Relaxed structures: GaAs/GaAs0.375P0.625 on In0.4375Ga0.5625P(001)

Each layer is strained to the substrate's lattice, and an alloy is one quasirandom cell.

Bulk GaAs0.375P0.625, strained in its (001) plane (GaAs0.375P0.625), relaxed in r2SCAN+rVV10:
{"group": "Pm", "cell": {"a": 7.965, "b": 7.965, "c": 10.819, "beta": 90.0}, "sites": [["As", "1a", 0.5016, 0, 0.9354], ["As", "1a", 0.502, 0, 0.4397], ["As", "1a", 0.9981, 0, 0.4398], ["As", "1b", 0.5016, 0.5, 0.4395], ["As", "2c", 0.2484, 0.2519, 0.185], ["Ga", "1a", 0.2434, 0, 0.8104], ["Ga", "1a", 0.2498, 0, 0.3126], ["Ga", "1a", 0.7504, 0, 0.3058], ["Ga", "1a", 0.7563, 0, 0.8086], ["Ga", "1b", 0.2434, 0.5, 0.3168], ["Ga", "1b", 0.2496, 0.5, 0.8145], ["Ga", "1b", 0.7505, 0.5, 0.8125], ["Ga", "1b", 0.7564, 0.5, 0.3103], ["Ga", "2c", 0.5007, 0.2503, 0.5703], ["Ga", "2c", 0.5061, 0.2566, 0.0611], ["Ga", "2c", 0.9942, 0.2504, 0.057], ["Ga", "2c", 0.9991, 0.2564, 0.566], ["P", "1a", 0.9981, 0, 0.9354], ["P", "1b", 0.502, 0.5, 0.9351], ["P", "1b", 0.9981, 0.5, 0.4398], ["P", "1b", 0.9981, 0.5, 0.9353], ["P", "2c", 0.2481, 0.2518, 0.6899], ["P", "2c", 0.7518, 0.2517, 0.6897], ["P", "2c", 0.752, 0.2519, 0.1854]]}

A superlattice of the two layers (35 As, 48 Ga and 13 P atoms), relaxed in r2SCAN:
96
Lattice="7.9649 0 0 0 7.9649 0 0 0 33.2349" pbc="T T T"
Ga 3.995 3.986 0.741
Ga 7.953 4.021 0.708
Ga 7.953 7.926 0.708
Ga 3.995 7.961 0.741
As 1.983 3.99 2.125
As 1.983 7.957 2.125
As 5.983 3.99 2.15
As 5.983 7.957 2.15
Ga 1.983 1.991 3.534
Ga 1.991 5.974 3.549
Ga 5.983 1.991 3.55
Ga 5.975 5.974 3.566
As 3.979 1.991 4.95
As 0.004 1.991 4.966
As 0.004 5.974 4.97
As 3.979 5.974 4.967
Ga 0.002 0.001 6.38
Ga 3.981 0.004 6.373
Ga 0.002 3.981 6.38
Ga 3.981 3.979 6.373
As 1.993 0.001 7.789
As 5.972 0.001 7.789
As 1.993 3.981 7.789
As 5.972 3.981 7.789
Ga 1.992 1.991 9.2
Ga 5.973 1.991 9.204
Ga 1.992 5.974 9.198
Ga 5.973 5.974 9.203
As 0.004 1.991 10.613
As 3.979 1.991 10.613
As 0.004 5.974 10.615
As 3.979 5.974 10.613
Ga 0.006 0.002 12.027
Ga 3.977 0 12.024
Ga 0.006 3.981 12.027
Ga 3.977 3.982 12.024
As 5.972 0.002 13.425
As 5.972 3.98 13.425
As 1.993 0.003 13.452
As 1.993 3.98 13.452
Ga 5.966 1.991 14.836
Ga 5.974 5.974 14.826
Ga 1.999 1.991 14.876
Ga 1.99 5.974 14.863
As 4.002 1.991 16.28
As 7.945 1.991 16.255
As 4.002 5.974 16.256
As 7.945 5.974 16.255
Ga 7.914 0.001 17.665
Ga 4.034 3.996 17.683
Ga 7.914 3.982 17.665
Ga 4.034 7.951 17.683
As 1.983 3.99 19.03
P 5.982 3.99 19.041
As 1.983 7.957 19.03
P 5.982 7.958 19.041
Ga 1.99 1.991 20.417
Ga 5.977 1.991 20.35
Ga 1.946 5.974 20.446
Ga 6.016 5.974 20.381
As 3.997 1.991 21.789
As 7.951 1.991 21.789
As 3.994 5.974 21.783
P 7.951 5.974 21.771
Ga 7.959 4.036 23.142
Ga 7.959 7.911 23.143
Ga 3.987 3.986 23.193
Ga 3.987 7.961 23.193
P 1.975 3.997 24.483
P 5.989 3.997 24.478
P 5.989 7.95 24.478
P 1.975 7.95 24.483
Ga 1.939 1.991 25.783
Ga 6.024 1.991 25.759
Ga 1.988 5.974 25.825
Ga 5.977 5.974 25.803
As 3.996 1.991 27.132
P 7.949 1.991 27.13
P 3.998 5.974 27.127
P 7.95 5.974 27.128
Ga 7.919 3.985 28.441
Ga 7.919 7.962 28.441
Ga 4.03 4.037 28.489
Ga 4.03 7.911 28.489
As 1.976 4.001 29.826
P 5.991 3.999 29.824
As 1.976 7.947 29.826
P 5.991 7.949 29.824
Ga 5.976 1.991 31.118
Ga 1.991 1.991 31.196
Ga 6.03 5.974 31.173
Ga 1.931 5.974 31.255
As 4.003 1.991 32.568
As 7.946 1.991 32.567
As 4 5.974 32.566
P 7.943 5.974 32.588
